Relaxed crystal structures

In4Sb3As (P-43m), relaxed in r2SCAN+rVV10:
{"group": "P-43m", "cell": {"a": 6.413}, "sites": [["In", "4e", 0.2413, 0.2413, 0.2413], ["Sb", "3c", 0, 0.5, 0.5], ["As", "1a", 0, 0, 0]]}

InAlSb2 (Pna21), relaxed in r2SCAN+rVV10:
{"group": "Pna2_1", "cell": {"a": 7.722, "b": 8.925, "c": 7.361}, "sites": [["Al", "4a", 0.0802, 0.1255, 0], ["In", "4a", 0.4147, 0.1242, 0.5009], ["Sb", "4a", 0.4069, 0.1347, 0.8849], ["Sb", "4a", 0.0743, 0.1155, 0.363]]}

KInTe2 (I4/mcm), relaxed in r2SCAN+rVV10:
{"group": "I4/mcm", "cell": {"a": 8.607, "c": 7.322}, "sites": [["K", "4a", 0, 0, 0.25], ["In", "4b", 0, 0.5, 0.25], ["Te", "8h", 0.1769, 0.6769, 0]]}

In2Al2SbAs3 (C2), relaxed in r2SCAN+rVV10:
{"group": "C2", "cell": {"a": 13.378, "b": 5.984, "c": 5.994, "beta": 117.04}, "sites": [["Al", "4c", 0.8693, 0.99, 0.1322], ["In", "4c", 0.128, 0.5138, 0.3885], ["Sb", "2a", 0, 0.2254, 0], ["As", "2b", 0, 0.7779, 0.5], ["As", "4c", 0.75, 0.2504, 0.2261]]}

LiIn2AlSb2Te2 (P-421m), relaxed in r2SCAN+rVV10:
{"group": "P-42_1m", "cell": {"a": 6.336, "c": 12.788}, "sites": [["Li", "2a", 0, 0, 0], ["In", "2b", 0, 0, 0.5], ["Al", "2c", 0, 0.5, 0.2434], ["In", "2c", 0, 0.5, 0.7504], ["Te", "4e", 0.2383, 0.7383, 0.1221], ["Sb", "4e", 0.2631, 0.7631, 0.6312]]}

LiIn2AlSb2Te2 (P-4m2), relaxed in r2SCAN+rVV10:
{"group": "P-4m2", "cell": {"a": 4.478, "c": 12.824}, "sites": [["Li", "1a", 0, 0, 0], ["Al", "1d", 0, 0, 0.5], ["In", "2f", 0.5, 0.5, 0.2533], ["Te", "2g", 0, 0.5, 0.1209], ["Sb", "2g", 0, 0.5, 0.6153]]}

MgIn2AlSb3Te (P1), relaxed in r2SCAN+rVV10:
{"group": "P1", "cell": {"a": 6.412, "b": 6.406, "c": 7.862, "alpha": 66.27, "beta": 66.04, "gamma": 90.27}, "sites": [["Mg", "1a", 0, 0, 0], ["Al", "1a", 0.7412, 0.2444, 0.4968], ["In", "1a", 0.5193, 0.5178, -0.0205], ["In", "1a", 0.2513, 0.7204, 0.5099], ["Te", "1a", 0.1176, 0.1295, 0.2567], ["Sb", "1a", 0.6412, 0.6111, 0.249], ["Sb", "1a", 0.8641, 0.3508, 0.7416], ["Sb", "1a", 0.3794, 0.8901, 0.7403]]}

In4Al4SbAs7 (P2), relaxed in r2SCAN+rVV10:
{"group": "P2", "cell": {"a": 11.801, "b": 5.929, "c": 5.932, "beta": 89.78}, "sites": [["Al", "2e", 0.1332, 0.99, 0.2629], ["Al", "2e", 0.3775, 0.4972, 0.2498], ["In", "2e", 0.1306, 0.5107, 0.7424], ["In", "2e", 0.3776, 0.0005, 0.7529], ["Sb", "1a", 0, 0.2229, 0], ["As", "1b", 0, 0.7761, 0.5], ["As", "1c", 0.5, 0.2754, 0], ["As", "1d", 0.5, 0.7234, 0.5], ["As", "2e", 0.2548, 0.2496, 0.4774], ["As", "2e", 0.2548, 0.748, 0.0275]]}

In4Al4SbAs7 (P2221), relaxed in r2SCAN+rVV10:
{"group": "P222_1", "cell": {"a": 5.929, "b": 23.615, "c": 5.93}, "sites": [["Sb", "2a", 0.2226, 0, 0], ["Al", "2c", 0, 0.0723, 0.25], ["In", "2d", 0.5, 0.9303, 0.25], ["As", "4e", 0.2518, 0.1325, 0.4758], ["Al", "2d", 0.5, 0.1938, 0.25], ["In", "2c", 0, 0.8061, 0.25], ["As", "4e", 0.2758, 0.2551, 0.0002], ["Al", "2d", 0.5, 0.6837, 0.25], ["In", "2c", 0, 0.3164, 0.25], ["As", "4e", 0.2501, 0.3775, 0.526], ["Al", "2c", 0, 0.5612, 0.25], ["In", "2d", 0.5, 0.4388, 0.25], ["As", "2b", 0.2241, 0.5, 0]]}

In6Al6SbAs11 (P2221), relaxed in r2SCAN+rVV10:
{"group": "P222_1", "cell": {"a": 5.91, "b": 35.298, "c": 5.912}, "sites": [["Sb", "2a", 0.2225, 0, 0], ["Al", "2c", 0, 0.0485, 0.25], ["In", "2d", 0.5, 0.9532, 0.25], ["As", "4e", 0.2518, 0.0889, 0.4758], ["Al", "2d", 0.5, 0.1301, 0.25], ["In", "2c", 0, 0.8699, 0.25], ["As", "4e", 0.2758, 0.1712, 0.0002], ["Al", "2d", 0.5, 0.7877, 0.25], ["In", "2c", 0, 0.2123, 0.25], ["As", "4e", 0.2501, 0.2534, 0.526], ["Al", "2c", 0, 0.7055, 0.25], ["In", "2d", 0.5, 0.2945, 0.25], ["As", "4e", 0.2241, 0.3356, 0], ["Al", "2c", 0, 0.3767, 0.25], ["In", "2d", 0.5, 0.6233, 0.25], ["As", "4e", 0.25, 0.4178, 0.4741], ["Al", "2d", 0.5, 0.4589, 0.25], ["In", "2c", 0, 0.5411, 0.25], ["As", "2b", 0.2759, 0.5, 0]]}

In8Al8SbAs15 (P2221), relaxed in r2SCAN+rVV10:
{"group": "P222_1", "cell": {"a": 5.901, "b": 46.989, "c": 5.902}, "sites": [["Sb", "2a", 0.2224, 0, 0], ["Al", "2c", 0, 0.0365, 0.25], ["In", "2d", 0.5, 0.9648, 0.25], ["As", "4e", 0.2518, 0.0669, 0.4758], ["Al", "2d", 0.5, 0.0979, 0.25], ["In", "2c", 0, 0.9021, 0.25], ["As", "4e", 0.2759, 0.1288, 0.0002], ["Al", "2d", 0.5, 0.8403, 0.25], ["In", "2c", 0, 0.1598, 0.25], ["As", "4e", 0.2501, 0.1907, 0.5261], ["Al", "2c", 0, 0.7784, 0.25], ["In", "2d", 0.5, 0.2216, 0.25], ["As", "4e", 0.224, 0.2526, 0], ["Al", "2c", 0, 0.2835, 0.25], ["In", "2d", 0.5, 0.7165, 0.25], ["As", "4e", 0.25, 0.3144, 0.474], ["Al", "2d", 0.5, 0.3453, 0.25], ["In", "2c", 0, 0.6547, 0.25], ["As", "4e", 0.276, 0.3763, 0], ["Al", "2d", 0.5, 0.5928, 0.25], ["In", "2c", 0, 0.4072, 0.25], ["As", "4e", 0.25, 0.4381, 0.526], ["Al", "2c", 0, 0.5309, 0.25], ["In", "2d", 0.5, 0.4691, 0.25], ["As", "2b", 0.224, 0.5, 0]]}

In4Al4SbAs7 (P1), relaxed in r2SCAN+rVV10:
{"group": "P1", "cell": {"a": 5.931, "b": 23.597, "c": 5.931, "alpha": 89.88, "beta": 90, "gamma": 90.11}, "sites": [["Sb", "1a", 0.224, 0, 0], ["As", "1a", 0.7752, -0.0008, 0.5019], ["Al", "1a", 0.0006, 0.0657, 0.2763], ["In", "1a", 0.5009, 0.0656, 0.7292], ["As", "1a", 0.2467, 0.1321, 0.4787], ["Sb", "1a", 0.7446, 0.1314, 0.029], ["Al", "1a", 0.4805, 0.1984, 0.26], ["In", "1a", 0.0071, 0.1973, 0.7465], ["As", "1a", 0.2684, 0.2603, 0.0038], ["As", "1a", 0.7184, 0.2583, 0.505], ["Al", "1a", 0.4973, 0.3206, 0.7539], ["In", "1a", -0.0115, 0.3207, 0.2512], ["As", "1a", 0.2438, 0.381, 0.5277], ["As", "1a", 0.7436, 0.3828, 0.9757], ["Al", "1a", -0.0037, 0.4431, 0.7507], ["In", "1a", 0.4931, 0.4431, 0.2529], ["As", "1a", 0.2196, 0.5044, 0.0008], ["As", "1a", 0.7715, 0.5044, 0.5008], ["Al", "1a", -0.0039, 0.5657, 0.25], ["In", "1a", 0.496, 0.5656, 0.7507], ["As", "1a", 0.2465, 0.6269, 0.474], ["As", "1a", 0.7464, 0.6269, 0.0259], ["Al", "1a", 0.498, 0.6882, 0.2499], ["In", "1a", -0.0053, 0.6881, 0.7479], ["As", "1a", 0.2733, 0.7485, -0.0023], ["As", "1a", 0.7214, 0.7503, 0.4979], ["Al", "1a", 0.494, 0.8107, 0.7493], ["In", "1a", 0.0029, 0.8106, 0.247], ["As", "1a", 0.2496, 0.8731, 0.5224], ["As", "1a", 0.7481, 0.871, 0.9724], ["Al", "1a", 0.9871, 0.9328, 0.7406], ["In", "1a", 0.5136, 0.9341, 0.2536]]}

In6Al6SbAs11 (P1), relaxed in r2SCAN+rVV10:
{"group": "P1", "cell": {"a": 5.912, "b": 35.278, "c": 5.912, "alpha": 89.92, "beta": 90, "gamma": 90.07}, "sites": [["Sb", "1a", 0.2278, 0.0002, -0.0009], ["As", "1a", 0.7792, -0.0003, 0.5009], ["Al", "1a", 0.0043, 0.0443, 0.2756], ["In", "1a", 0.5045, 0.0443, 0.7282], ["As", "1a", 0.2503, 0.0889, 0.478], ["Sb", "1a", 0.7481, 0.0883, 0.0285], ["Al", "1a", 0.4839, 0.1333, 0.2597], ["In", "1a", 0.0107, 0.1326, 0.7464], ["As", "1a", 0.2718, 0.1749, 0.0037], ["As", "1a", 0.7217, 0.1735, 0.505], ["Al", "1a", 0.5005, 0.2153, 0.7539], ["In", "1a", 0.9914, 0.2154, 0.2513], ["As", "1a", 0.2468, 0.2559, 0.5279], ["As", "1a", 0.7466, 0.2571, 0.9759], ["Al", "1a", -0.0006, 0.2976, 0.7512], ["In", "1a", 0.4957, 0.2976, 0.2531], ["As", "1a", 0.2223, 0.3388, 0.0012], ["As", "1a", 0.7742, 0.3386, 0.5012], ["Al", "1a", -0.002, 0.3798, 0.2508], ["In", "1a", 0.4993, 0.3798, 0.7512], ["As", "1a", 0.2489, 0.4209, 0.4748], ["As", "1a", 0.7489, 0.421, 0.0267], ["Al", "1a", 0.4989, 0.4621, 0.2504], ["In", "1a", -0.0007, 0.4621, 0.7501], ["As", "1a", 0.2753, 0.5032, 0], ["As", "1a", 0.7235, 0.5032, 0.5], ["Al", "1a", 0.4997, 0.5443, 0.7496], ["In", "1a", -0.0003, 0.5443, 0.2495], ["As", "1a", 0.25, 0.5854, 0.5251], ["As", "1a", 0.75, 0.5854, 0.9732], ["Al", "1a", 0.0002, 0.6265, 0.7487], ["In", "1a", 0.5007, 0.6265, 0.249], ["As", "1a", 0.2247, 0.6675, -0.0014], ["As", "1a", 0.7766, 0.6677, 0.4986], ["Al", "1a", 0.0016, 0.7087, 0.248], ["In", "1a", 0.5003, 0.7088, 0.7483], ["As", "1a", 0.2512, 0.75, 0.4719], ["As", "1a", 0.7512, 0.7498, 0.0238], ["Al", "1a", 0.5028, 0.791, 0.2479], ["In", "1a", -0.001, 0.791, 0.7462], ["As", "1a", 0.2778, 0.8315, -0.0041], ["As", "1a", 0.7259, 0.8327, 0.4962], ["Al", "1a", 0.4982, 0.8732, 0.7477], ["In", "1a", 0.0074, 0.8732, 0.2455], ["As", "1a", 0.2538, 0.9151, 0.5211], ["As", "1a", 0.7522, 0.9137, 0.9711], ["Al", "1a", 0.9911, 0.9552, 0.7396], ["In", "1a", 0.5177, 0.956, 0.2524]]}
